Relaxed structures from a DFT study of Sc in place of Al paired with a vacancy of N at the 180° domain wall on (10-10) in wurtzite AlN

They can include metastable forms and reference structures, such as a clean host or a free molecule. Learned potentials proposed many of the starting structures, and made any amorphous part.

The defect with the wall at one place (Al215N215Sc, charge +1), relaxed in r2SCAN+rVV10:
431
Lattice="14.9181 0 0 0 12.4148 0 -0.0006 1.5534 24.2525" pbc="T T T"
N 2.725 2.243 0.941
Al 4.646 2.243 0.944
N 7.697 2.243 0.942
Al 9.617 2.243 0.946
N 12.67 2.243 0.943
Al 14.589 2.244 0.944
N 2.725 5.346 0.941
Al 4.646 5.346 0.944
N 7.698 5.346 0.942
Al 9.617 5.346 0.946
N 12.669 5.346 0.943
Al 14.589 5.346 0.944
N 2.725 8.449 0.941
Al 4.646 8.449 0.944
N 7.697 8.45 0.942
Al 9.617 8.449 0.946
N 12.67 8.449 0.943
Al 14.589 8.449 0.944
N 2.725 11.554 0.941
Al 4.646 11.553 0.944
N 7.697 11.554 0.942
Al 9.617 11.553 0.946
N 12.67 11.554 0.943
Al 14.589 11.553 0.943
N 0.255 0.691 1.812
Al 2.143 0.691 1.798
N 5.228 0.691 1.813
Al 7.116 0.691 1.801
N 10.2 0.691 1.817
Al 12.087 0.691 1.801
N 0.255 3.795 1.814
Al 2.143 3.795 1.799
N 5.228 3.795 1.814
Al 7.116 3.795 1.802
N 10.2 3.794 1.817
Al 12.087 3.795 1.803
N 0.255 6.897 1.814
Al 2.143 6.897 1.799
N 5.228 6.898 1.814
Al 7.116 6.898 1.802
N 10.2 6.898 1.817
Al 12.087 6.898 1.803
N 0.255 10.001 1.812
Al 2.143 10.001 1.798
N 5.228 10.001 1.813
Al 7.116 10.001 1.801
N 10.2 10.002 1.817
Al 12.087 10.001 1.801
N 2.734 0.692 3.6
Al 4.63 0.692 3.602
N 7.705 0.691 3.604
Al 9.6 0.691 3.606
N 12.678 0.691 3.604
Al 14.573 0.692 3.598
N 2.734 3.797 3.601
Al 4.63 3.796 3.603
N 7.706 3.795 3.604
Al 9.6 3.795 3.607
N 12.678 3.795 3.606
Al 14.573 3.797 3.602
N 2.734 6.896 3.601
Al 4.63 6.897 3.603
N 7.706 6.898 3.604
Al 9.6 6.897 3.607
N 12.678 6.898 3.606
Al 14.573 6.895 3.602
N 2.734 10 3.6
Al 4.63 10.001 3.602
N 7.705 10.002 3.604
Al 9.599 10.001 3.606
N 12.678 10.001 3.604
Al 14.573 10 3.598
N 0.248 2.244 4.493
Al 2.148 2.246 4.485
N 5.22 2.243 4.497
Al 7.119 2.244 4.493
N 10.191 2.242 4.502
Al 12.088 2.243 4.492
N 0.247 5.346 4.502
Al 2.146 5.346 4.492
N 5.219 5.346 4.5
Al 7.118 5.346 4.495
N 10.192 5.346 4.503
Al 12.09 5.346 4.496
N 0.248 8.449 4.493
Al 2.148 8.447 4.485
N 5.22 8.449 4.497
Al 7.119 8.449 4.493
Al 12.088 8.45 4.492
N 10.191 8.45 4.502
N 0.249 11.554 4.489
Al 2.148 11.554 4.482
N 5.22 11.554 4.495
Al 7.119 11.554 4.491
N 10.191 11.554 4.502
Al 12.087 11.554 4.488
N 2.733 2.248 6.284
Al 4.632 2.248 6.283
N 7.702 2.243 6.292
Al 9.599 2.245 6.29
N 12.678 2.241 6.293
Al 14.572 2.254 6.272
N 2.731 5.347 6.291
Al 4.63 5.346 6.287
N 7.704 5.346 6.293
Al 9.601 5.346 6.291
N 12.678 5.347 6.295
Al 14.575 5.347 6.289
N 2.733 8.445 6.284
Al 4.632 8.445 6.283
N 7.702 8.45 6.292
Al 9.599 8.448 6.29
Al 14.572 8.439 6.272
N 12.678 8.452 6.293
N 2.734 11.554 6.283
Al 4.634 11.554 6.28
N 7.701 11.554 6.291
Al 9.597 11.554 6.289
N 12.678 11.554 6.289
Al 14.571 11.554 6.264
N 0.255 0.689 7.162
Al 2.154 0.696 7.155
N 5.213 0.692 7.181
Al 7.112 0.692 7.179
N 10.188 0.691 7.192
Al 12.08 0.689 7.173
N 0.245 3.791 7.189
Al 2.145 3.797 7.181
N 5.215 3.795 7.188
Al 7.114 3.796 7.184
N 10.19 3.794 7.19
Al 12.085 3.795 7.184
N 0.245 6.902 7.189
Al 2.145 6.897 7.181
N 5.215 6.898 7.188
Al 7.114 6.897 7.184
N 10.19 6.899 7.19
Al 12.085 6.898 7.184
N 0.255 10.004 7.161
Al 2.154 9.997 7.155
N 5.213 10.001 7.181
Al 7.112 10.001 7.179
N 10.188 10.002 7.192
Al 12.081 10.004 7.174
Al 14.574 0.727 8.914
Al 14.575 9.968 8.915
N 2.729 0.704 8.959
Al 4.645 0.703 8.969
N 7.685 0.69 8.979
Al 9.582 0.693 8.979
N 12.691 0.681 8.98
N 2.726 3.794 8.978
Al 4.629 3.799 8.978
N 7.701 3.795 8.979
Al 9.6 3.795 8.981
N 12.678 3.791 8.981
Al 14.573 3.798 8.977
N 2.726 6.899 8.978
Al 4.629 6.894 8.978
N 7.701 6.899 8.979
Al 9.599 6.898 8.981
N 12.678 6.903 8.981
Al 14.573 6.896 8.977
N 2.728 9.99 8.959
Al 4.645 9.99 8.969
N 7.685 10.003 8.979
Al 9.582 10 8.979
N 12.691 10.013 8.98
Al 2.241 11.554 9.814
N 0.245 2.22 9.883
N 5.211 2.246 9.874
Al 7.107 2.247 9.87
N 10.186 2.237 9.876
Al 12.079 2.246 9.875
Al 2.148 2.25 9.875
N 0.243 5.347 9.877
Al 2.141 5.347 9.872
N 5.214 5.347 9.876
Al 7.111 5.347 9.87
N 10.188 5.347 9.875
Al 12.081 5.347 9.871
Al 2.148 8.443 9.875
N 5.21 8.448 9.874
Al 7.107 8.446 9.87
Al 12.079 8.448 9.875
N 0.245 8.474 9.883
N 10.186 8.456 9.876
N 5.182 11.554 9.877
Al 7.097 11.554 9.872
N 10.168 11.554 9.868
Al 12.049 11.554 9.86
Sc 14.671 11.555 11.608
N 7.697 2.241 11.663
Al 9.586 2.243 11.678
N 12.679 2.246 11.664
N 2.745 2.254 11.661
Al 4.631 2.252 11.677
Al 14.561 2.282 11.694
N 2.742 5.347 11.662
Al 4.63 5.347 11.678
N 7.707 5.347 11.663
Al 9.594 5.347 11.676
N 12.677 5.347 11.663
Al 14.564 5.348 11.678
N 2.745 8.44 11.661
Al 4.631 8.442 11.677
N 12.678 8.448 11.665
Al 14.561 8.413 11.694
N 7.697 8.453 11.663
Al 9.586 8.45 11.678
N 2.648 11.555 11.65
Al 4.602 11.554 11.679
N 7.696 11.554 11.662
Al 9.59 11.554 11.68
N 12.62 11.554 11.652
N 0.238 3.816 12.542
Al 2.158 3.804 12.54
N 5.209 3.796 12.543
Al 7.128 3.797 12.538
N 10.173 3.794 12.539
Al 12.089 3.799 12.537
N 0.238 6.88 12.542
Al 2.158 6.89 12.54
N 5.208 6.897 12.543
Al 7.128 6.897 12.538
N 10.172 6.899 12.539
Al 12.089 6.895 12.537
N 5.178 10.008 12.542
Al 7.115 10.004 12.535
N 10.163 9.999 12.544
Al 12.078 9.994 12.539
N 5.179 13.101 12.542
Al 7.115 13.104 12.536
N 10.164 13.109 12.543
Al 12.078 13.115 12.538
N 0.268 9.901 12.603
Al 2.176 9.961 12.57
Al 2.177 13.147 12.57
N 0.268 13.209 12.603
Al 0.335 3.798 14.427
N 2.255 3.793 14.414
Al 5.31 3.797 14.425
N 7.229 3.796 14.412
Al 10.275 3.794 14.423
N 12.198 3.795 14.41
Al 0.335 6.896 14.427
N 2.255 6.901 14.414
Al 5.31 6.897 14.425
N 7.229 6.898 14.412
Al 10.275 6.9 14.423
N 12.198 6.9 14.41
N 2.277 10.004 14.435
Al 5.302 10.001 14.429
N 7.219 10.002 14.408
Al 10.273 10.002 14.426
N 12.197 10.002 14.41
N 2.277 13.105 14.436
Al 5.302 13.107 14.429
N 7.219 13.107 14.408
Al 10.273 13.106 14.426
N 12.197 13.107 14.41
Al 0.357 9.985 14.466
Al 0.357 13.124 14.467
N 4.728 2.247 15.292
Al 7.806 2.243 15.279
N 9.694 2.243 15.289
Al 12.779 2.244 15.282
Al 2.845 2.252 15.295
N 14.669 2.254 15.307
Al 2.836 5.347 15.283
N 4.724 5.347 15.289
Al 7.81 5.347 15.281
N 9.697 5.347 15.288
Al 12.779 5.347 15.28
N 14.668 5.347 15.291
Al 2.845 8.442 15.295
N 4.728 8.447 15.292
N 14.669 8.44 15.306
Al 7.806 8.451 15.279
N 9.694 8.451 15.289
Al 12.779 8.45 15.282
Al 2.85 11.554 15.303
N 4.732 11.554 15.296
Al 7.802 11.555 15.278
N 9.691 11.554 15.288
Al 12.783 11.555 15.276
N 14.677 11.554 15.291
Al 0.349 2.25 17.1
N 2.245 2.245 17.084
Al 5.325 2.245 17.09
N 7.219 2.243 17.076
Al 10.294 2.244 17.086
N 12.189 2.244 17.076
Al 0.348 5.347 17.089
N 2.244 5.347 17.078
Al 5.323 5.347 17.087
N 7.218 5.347 17.076
Al 10.295 5.347 17.085
N 12.19 5.347 17.075
Al 0.349 8.444 17.099
N 2.245 8.449 17.084
Al 5.325 8.45 17.09
N 7.219 8.451 17.076
Al 10.294 8.45 17.086
N 12.189 8.451 17.076
Al 0.35 11.555 17.097
N 2.245 11.554 17.088
Al 5.327 11.554 17.093
N 7.22 11.555 17.076
Al 10.295 11.555 17.084
N 12.192 11.555 17.072
Al 2.833 3.798 17.977
N 4.732 3.796 17.974
Al 7.806 3.796 17.972
N 9.704 3.796 17.973
Al 12.776 3.796 17.973
N 14.675 3.799 17.98
Al 2.833 6.897 17.977
N 4.732 6.898 17.974
Al 7.806 6.899 17.972
N 9.704 6.899 17.973
Al 12.776 6.898 17.973
N 14.675 6.895 17.98
Al 2.834 10.001 17.979
N 4.732 10.002 17.974
Al 7.807 10.003 17.972
N 9.705 10.003 17.972
Al 12.776 10.002 17.972
N 14.676 10.002 17.976
Al 2.834 13.108 17.979
N 4.732 13.107 17.975
Al 7.807 13.106 17.972
N 9.705 13.106 17.972
Al 12.776 13.107 17.972
N 14.676 13.108 17.977
Al 0.345 3.797 19.774
N 2.244 3.796 19.768
Al 5.32 3.796 19.77
N 7.218 3.795 19.764
Al 10.291 3.796 19.768
N 12.189 3.796 19.765
Al 0.345 6.897 19.773
N 2.244 6.898 19.768
Al 5.32 6.899 19.77
N 7.218 6.899 19.764
Al 10.291 6.899 19.768
N 12.189 6.899 19.765
Al 0.346 10.002 19.772
N 2.244 10.002 19.769
Al 5.32 10.002 19.77
N 7.218 10.003 19.764
Al 10.292 10.003 19.768
N 12.19 10.003 19.764
Al 0.345 13.107 19.773
N 2.244 13.107 19.769
Al 5.32 13.107 19.77
N 7.218 13.107 19.764
Al 10.292 13.106 19.768
N 12.19 13.106 19.764
Al 2.837 2.244 20.657
N 4.732 2.244 20.661
Al 7.809 2.244 20.654
N 9.704 2.244 20.66
Al 12.781 2.244 20.655
N 14.676 2.244 20.662
Al 2.837 5.347 20.657
N 4.732 5.347 20.661
Al 7.809 5.347 20.654
N 9.704 5.347 20.66
Al 12.78 5.347 20.656
N 14.676 5.347 20.665
Al 2.837 8.45 20.657
N 4.732 8.451 20.66
Al 7.81 8.451 20.654
N 9.704 8.451 20.66
Al 12.781 8.451 20.655
N 14.676 8.45 20.662
Al 2.837 11.555 20.657
N 4.732 11.555 20.66
Al 7.81 11.555 20.654
N 9.704 11.555 20.66
Al 12.781 11.555 20.655
N 14.676 11.555 20.662
N 2.238 2.244 22.45
N 7.212 2.244 22.448
N 12.183 2.244 22.449
N 7.212 5.348 22.448
N 12.183 5.348 22.449
N 2.238 8.451 22.45
N 7.212 8.451 22.448
N 12.183 8.451 22.449
N 2.238 11.555 22.45
N 7.212 11.555 22.448
N 12.183 11.555 22.449
Al 0.35 2.244 22.459
Al 5.324 2.244 22.458
Al 10.296 2.244 22.458
Al 0.35 5.348 22.461
N 2.238 5.348 22.45
Al 5.324 5.347 22.459
Al 10.295 5.347 22.459
Al 0.35 8.451 22.459
Al 5.324 8.451 22.458
Al 10.296 8.451 22.458
Al 0.35 11.555 22.459
Al 5.324 11.555 22.458
Al 10.296 11.555 22.458
Al 2.823 3.796 23.315
N 4.742 3.796 23.321
Al 7.795 3.796 23.315
N 9.715 3.796 23.322
Al 12.766 3.796 23.315
N 14.686 3.796 23.322
Al 2.823 6.899 23.315
N 4.743 6.899 23.321
Al 7.795 6.899 23.315
N 9.715 6.899 23.323
Al 12.766 6.899 23.315
N 14.686 6.9 23.322
Al 2.823 10.003 23.314
N 4.742 10.003 23.321
Al 7.795 10.003 23.315
N 9.715 10.003 23.322
Al 12.766 10.003 23.315
N 14.686 10.003 23.322
Al 2.822 13.107 23.314
N 4.742 13.107 23.321
Al 7.795 13.107 23.315
N 9.715 13.107 23.322
Al 12.766 13.107 23.315
N 14.686 13.107 23.321

The defect with the wall at one place (Al215N215Sc, charge +1), relaxed in r2SCAN+rVV10:
431
Lattice="14.9181 0 0 0 12.4148 0 -0.0006 1.5534 24.2525" pbc="T T T"
N 2.726 2.243 0.941
Al 4.646 2.243 0.944
N 7.698 2.243 0.942
Al 9.617 2.243 0.946
N 12.67 2.243 0.943
Al 14.589 2.244 0.944
N 2.726 5.346 0.94
Al 4.646 5.346 0.944
N 7.698 5.346 0.942
Al 9.617 5.346 0.946
N 12.67 5.346 0.943
Al 14.589 5.346 0.944
N 2.726 8.449 0.94
Al 4.646 8.449 0.944
N 7.698 8.449 0.942
Al 9.617 8.449 0.946
N 12.67 8.449 0.943
Al 14.589 8.449 0.944
N 2.726 11.553 0.941
Al 4.646 11.553 0.944
N 7.698 11.554 0.942
Al 9.617 11.553 0.946
N 12.67 11.554 0.943
Al 14.59 11.553 0.943
N 0.256 0.691 1.812
Al 2.144 0.691 1.798
N 5.228 0.691 1.813
Al 7.116 0.691 1.801
N 10.2 0.691 1.817
Al 12.087 0.691 1.801
N 0.255 3.795 1.814
Al 2.144 3.795 1.799
N 5.229 3.795 1.814
Al 7.116 3.795 1.802
N 10.2 3.794 1.817
Al 12.087 3.795 1.803
N 0.255 6.897 1.814
Al 2.144 6.897 1.799
N 5.229 6.898 1.814
Al 7.116 6.898 1.802
N 10.2 6.898 1.817
Al 12.087 6.898 1.803
N 0.256 10.001 1.812
Al 2.144 10.001 1.798
N 5.228 10.001 1.813
Al 7.116 10.001 1.801
N 10.2 10.002 1.817
Al 12.087 10.001 1.801
N 2.735 0.692 3.6
Al 4.63 0.692 3.602
N 7.706 0.691 3.604
Al 9.6 0.691 3.606
N 12.679 0.691 3.604
Al 14.573 0.693 3.598
N 2.734 3.797 3.6
Al 4.63 3.796 3.603
N 7.706 3.795 3.604
Al 9.601 3.795 3.607
N 12.679 3.795 3.606
Al 14.573 3.797 3.602
N 2.734 6.896 3.6
Al 4.63 6.897 3.603
N 7.706 6.898 3.604
Al 9.601 6.897 3.607
N 12.679 6.898 3.606
Al 14.573 6.895 3.602
N 2.735 10 3.6
Al 4.63 10.001 3.602
N 7.706 10.002 3.604
Al 9.6 10.001 3.606
N 12.679 10.001 3.604
Al 14.573 10 3.598
N 0.248 2.244 4.493
Al 2.148 2.246 4.485
N 5.22 2.243 4.496
Al 7.119 2.244 4.493
N 10.192 2.242 4.502
Al 12.089 2.243 4.493
N 0.247 5.346 4.502
Al 2.147 5.346 4.492
N 5.22 5.346 4.499
Al 7.119 5.346 4.495
N 10.192 5.346 4.503
Al 12.09 5.346 4.497
N 0.248 8.449 4.493
Al 2.148 8.447 4.485
N 5.22 8.449 4.496
Al 7.119 8.449 4.493
Al 12.089 8.449 4.493
N 10.192 8.45 4.502
N 0.249 11.554 4.489
Al 2.149 11.554 4.481
N 5.22 11.554 4.495
Al 7.119 11.554 4.491
N 10.191 11.554 4.502
Al 12.088 11.554 4.489
N 2.734 2.248 6.283
Al 4.633 2.248 6.282
N 7.703 2.243 6.292
Al 9.6 2.245 6.29
N 12.679 2.241 6.294
Al 14.573 2.254 6.272
N 2.731 5.346 6.29
Al 4.63 5.346 6.287
N 7.704 5.346 6.293
Al 9.601 5.346 6.291
N 12.679 5.346 6.296
Al 14.575 5.346 6.29
N 2.734 8.445 6.283
Al 4.633 8.445 6.282
N 7.703 8.45 6.292
Al 9.6 8.448 6.29
Al 14.573 8.439 6.272
N 12.679 8.452 6.294
N 2.735 11.554 6.282
Al 4.634 11.554 6.28
N 7.702 11.554 6.291
Al 9.598 11.554 6.289
N 12.679 11.554 6.29
Al 14.572 11.554 6.264
N 0.256 0.689 7.161
Al 2.155 0.696 7.155
N 5.215 0.692 7.18
Al 7.114 0.692 7.179
N 10.189 0.691 7.192
Al 12.081 0.689 7.175
N 0.245 3.791 7.19
Al 2.145 3.797 7.181
N 5.216 3.795 7.187
Al 7.115 3.796 7.185
N 10.191 3.794 7.19
Al 12.086 3.795 7.186
N 0.245 6.902 7.19
Al 2.145 6.896 7.181
N 5.216 6.898 7.187
Al 7.115 6.897 7.185
N 10.191 6.899 7.19
Al 12.086 6.898 7.186
N 0.256 10.004 7.161
Al 2.155 9.997 7.155
N 5.214 10.001 7.18
Al 7.114 10.001 7.179
N 10.189 10.002 7.192
Al 12.082 10.004 7.175
Al 14.574 0.725 8.913
Al 14.575 9.969 8.914
N 2.73 0.704 8.958
Al 4.645 0.704 8.967
N 7.686 0.69 8.979
Al 9.583 0.693 8.977
N 12.692 0.681 8.981
N 2.726 3.794 8.978
Al 4.628 3.799 8.976
N 7.702 3.795 8.98
Al 9.599 3.795 8.979
N 12.678 3.79 8.982
Al 14.572 3.798 8.977
N 2.726 6.899 8.978
Al 4.628 6.894 8.976
N 7.702 6.899 8.98
Al 9.599 6.898 8.979
N 12.678 6.903 8.982
Al 14.572 6.896 8.977
N 2.73 9.989 8.958
Al 4.645 9.989 8.967
N 7.686 10.003 8.979
Al 9.583 10 8.977
N 12.692 10.013 8.981
Al 2.246 11.554 9.815
N 0.246 2.218 9.884
N 5.211 2.246 9.874
Al 7.11 2.247 9.875
N 10.187 2.237 9.876
Al 12.082 2.245 9.882
Al 2.151 2.25 9.879
N 0.243 5.347 9.878
Al 2.144 5.347 9.877
N 5.214 5.347 9.876
Al 7.114 5.347 9.875
N 10.189 5.347 9.876
Al 12.084 5.347 9.877
Al 2.151 8.443 9.879
N 5.211 8.447 9.874
Al 7.11 8.446 9.875
Al 12.082 8.448 9.882
N 0.246 8.475 9.884
N 10.187 8.456 9.876
N 5.183 11.554 9.877
Al 7.101 11.554 9.877
N 10.17 11.554 9.868
Al 12.053 11.554 9.867
Sc 14.68 11.554 11.601
N 7.691 2.241 11.667
Al 9.591 2.244 11.673
N 12.673 2.245 11.67
N 2.738 2.253 11.664
Al 4.635 2.252 11.671
Al 14.566 2.279 11.69
N 2.734 5.347 11.666
Al 4.632 5.347 11.672
N 7.7 5.347 11.667
Al 9.598 5.347 11.671
N 12.671 5.347 11.668
Al 14.568 5.347 11.675
N 2.738 8.44 11.664
Al 4.635 8.442 11.671
Al 9.591 8.45 11.672
N 12.673 8.448 11.67
Al 14.566 8.414 11.69
N 7.691 8.452 11.667
N 2.633 11.554 11.651
Al 4.608 11.554 11.673
N 7.691 11.554 11.665
Al 9.596 11.554 11.674
N 12.619 11.554 11.659
N 0.246 3.813 12.57
Al 2.141 3.804 12.566
N 5.216 3.796 12.567
Al 7.111 3.797 12.563
N 10.183 3.794 12.564
Al 12.076 3.799 12.565
N 0.246 6.88 12.57
Al 2.141 6.89 12.565
N 5.216 6.897 12.567
Al 7.111 6.896 12.563
N 10.183 6.899 12.564
Al 12.075 6.895 12.565
N 0.276 9.901 12.631
Al 2.155 9.959 12.591
N 5.192 10.008 12.562
Al 7.101 10.004 12.561
N 10.175 9.999 12.567
Al 12.067 9.995 12.569
Al 2.155 13.149 12.591
N 5.193 13.1 12.562
Al 7.101 13.104 12.561
N 10.176 13.11 12.567
Al 12.067 13.114 12.569
N 0.277 13.207 12.632
N 2.737 3.794 14.355
Al 4.626 3.796 14.37
N 7.709 3.796 14.353
Al 9.596 3.796 14.368
N 12.682 3.795 14.352
Al 14.571 3.799 14.376
N 2.736 6.9 14.355
Al 4.626 6.898 14.37
N 7.709 6.898 14.353
Al 9.596 6.898 14.368
N 12.682 6.899 14.352
Al 14.571 6.895 14.376
N 2.746 10.001 14.368
Al 4.631 10.001 14.379
N 7.7 10.002 14.351
Al 9.589 10.001 14.37
N 12.679 10.001 14.355
Al 14.565 9.984 14.406
N 2.746 13.107 14.368
Al 4.631 13.107 14.379
N 7.701 13.107 14.351
Al 9.589 13.108 14.37
N 12.679 13.107 14.355
Al 14.565 13.124 14.406
Al 2.154 2.248 15.238
N 5.209 2.246 15.23
Al 7.128 2.246 15.227
N 10.176 2.243 15.229
Al 12.095 2.246 15.228
N 0.235 5.347 15.236
Al 2.155 5.347 15.23
N 5.207 5.347 15.23
Al 7.127 5.347 15.226
N 10.18 5.347 15.228
Al 12.099 5.347 15.226
Al 2.154 8.446 15.238
N 5.209 8.448 15.23
Al 7.128 8.448 15.227
Al 12.094 8.448 15.228
N 10.176 8.45 15.229
N 0.235 11.554 15.233
Al 2.157 11.554 15.235
N 5.21 11.554 15.232
Al 7.128 11.554 15.228
N 10.173 11.554 15.228
Al 12.093 11.554 15.226
N 0.233 2.257 15.253
N 0.233 8.437 15.253
Al 0.337 2.249 17.127
N 2.257 2.244 17.11
Al 5.309 2.244 17.112
N 7.228 2.244 17.101
Al 10.278 2.244 17.112
N 12.198 2.244 17.102
Al 0.335 5.347 17.117
N 2.256 5.347 17.105
Al 5.308 5.347 17.111
N 7.228 5.347 17.101
Al 10.279 5.347 17.11
N 12.2 5.347 17.101
Al 0.337 8.446 17.127
Al 5.309 8.45 17.112
N 12.198 8.45 17.102
N 2.257 8.45 17.11
N 7.229 8.451 17.101
Al 10.278 8.45 17.112
Al 0.336 11.555 17.119
N 2.255 11.554 17.106
Al 5.31 11.554 17.114
N 7.23 11.555 17.102
Al 10.277 11.555 17.111
N 12.198 11.555 17.1
Al 2.839 3.797 17.971
N 4.726 3.796 17.977
Al 7.809 3.796 17.966
N 9.697 3.796 17.976
Al 12.781 3.796 17.968
N 14.669 3.799 17.985
Al 2.839 6.897 17.971
N 4.726 6.899 17.977
Al 7.809 6.898 17.966
N 9.697 6.898 17.976
Al 12.781 6.898 17.968
N 14.669 6.896 17.985
Al 2.839 10.003 17.971
N 4.726 10.003 17.976
Al 7.81 10.002 17.967
N 9.697 10.002 17.976
Al 12.78 10.002 17.967
N 14.669 10.003 17.979
Al 2.839 13.106 17.971
N 4.726 13.106 17.976
Al 7.81 13.107 17.967
N 9.697 13.106 17.976
Al 12.78 13.107 17.967
N 14.669 13.106 17.98
Al 0.349 3.797 19.779
N 2.246 3.796 19.767
Al 5.323 3.796 19.774
N 7.219 3.796 19.764
Al 10.294 3.796 19.773
N 12.19 3.796 19.765
Al 0.349 6.897 19.779
N 2.246 6.898 19.767
Al 5.323 6.899 19.774
N 7.219 6.899 19.764
Al 10.294 6.899 19.773
N 12.19 6.899 19.765
Al 0.349 10.003 19.777
N 2.245 10.003 19.766
Al 5.323 10.003 19.774
N 7.219 10.003 19.764
Al 10.294 10.003 19.773
N 12.19 10.003 19.764
Al 0.349 13.106 19.777
N 2.245 13.106 19.767
Al 5.323 13.107 19.774
N 7.218 13.107 19.764
Al 10.294 13.107 19.773
N 12.19 13.107 19.764
Al 2.836 2.244 20.655
N 4.732 2.244 20.66
Al 7.809 2.244 20.653
N 9.705 2.244 20.66
Al 12.78 2.244 20.654
N 14.677 2.244 20.662
Al 2.837 5.347 20.656
N 4.733 5.347 20.66
Al 7.809 5.347 20.653
N 9.704 5.347 20.661
Al 12.78 5.347 20.654
N 14.676 5.347 20.665
Al 2.836 8.451 20.654
N 4.732 8.451 20.66
Al 7.809 8.451 20.653
N 9.705 8.451 20.66
Al 12.78 8.451 20.654
N 14.677 8.451 20.662
Al 2.836 11.555 20.655
N 4.732 11.555 20.66
Al 7.809 11.555 20.653
N 9.705 11.555 20.66
Al 12.78 11.555 20.654
N 14.677 11.555 20.662
N 2.239 2.244 22.449
N 7.212 2.244 22.448
N 12.184 2.244 22.449
N 2.239 5.348 22.45
N 7.212 5.348 22.448
N 12.183 5.348 22.45
N 2.239 8.451 22.449
N 7.212 8.451 22.448
N 12.184 8.451 22.449
N 2.239 11.555 22.449
N 7.212 11.555 22.448
N 12.184 11.555 22.449
Al 0.351 2.244 22.46
Al 5.325 2.244 22.459
Al 10.296 2.244 22.459
Al 0.351 5.348 22.462
Al 5.325 5.348 22.459
Al 10.296 5.348 22.46
Al 0.351 8.451 22.46
Al 5.325 8.451 22.459
Al 10.296 8.451 22.459
Al 0.351 11.555 22.46
Al 5.325 11.555 22.459
Al 10.296 11.555 22.459
Al 2.823 3.796 23.314
N 4.743 3.796 23.321
Al 7.795 3.796 23.315
N 9.715 3.795 23.323
Al 12.767 3.796 23.315
N 14.687 3.796 23.322
Al 2.823 6.899 23.314
N 4.743 6.899 23.321
Al 7.795 6.899 23.315
N 9.715 6.899 23.323
Al 12.767 6.899 23.315
N 14.687 6.9 23.322
Al 2.823 10.003 23.314
N 4.743 10.003 23.321
Al 7.795 10.003 23.315
N 9.715 10.003 23.323
Al 12.767 10.003 23.315
N 14.687 10.003 23.322
Al 2.823 13.107 23.314
N 4.743 13.107 23.321
Al 7.795 13.107 23.314
N 9.715 13.107 23.322
Al 12.767 13.107 23.314
N 14.687 13.107 23.321
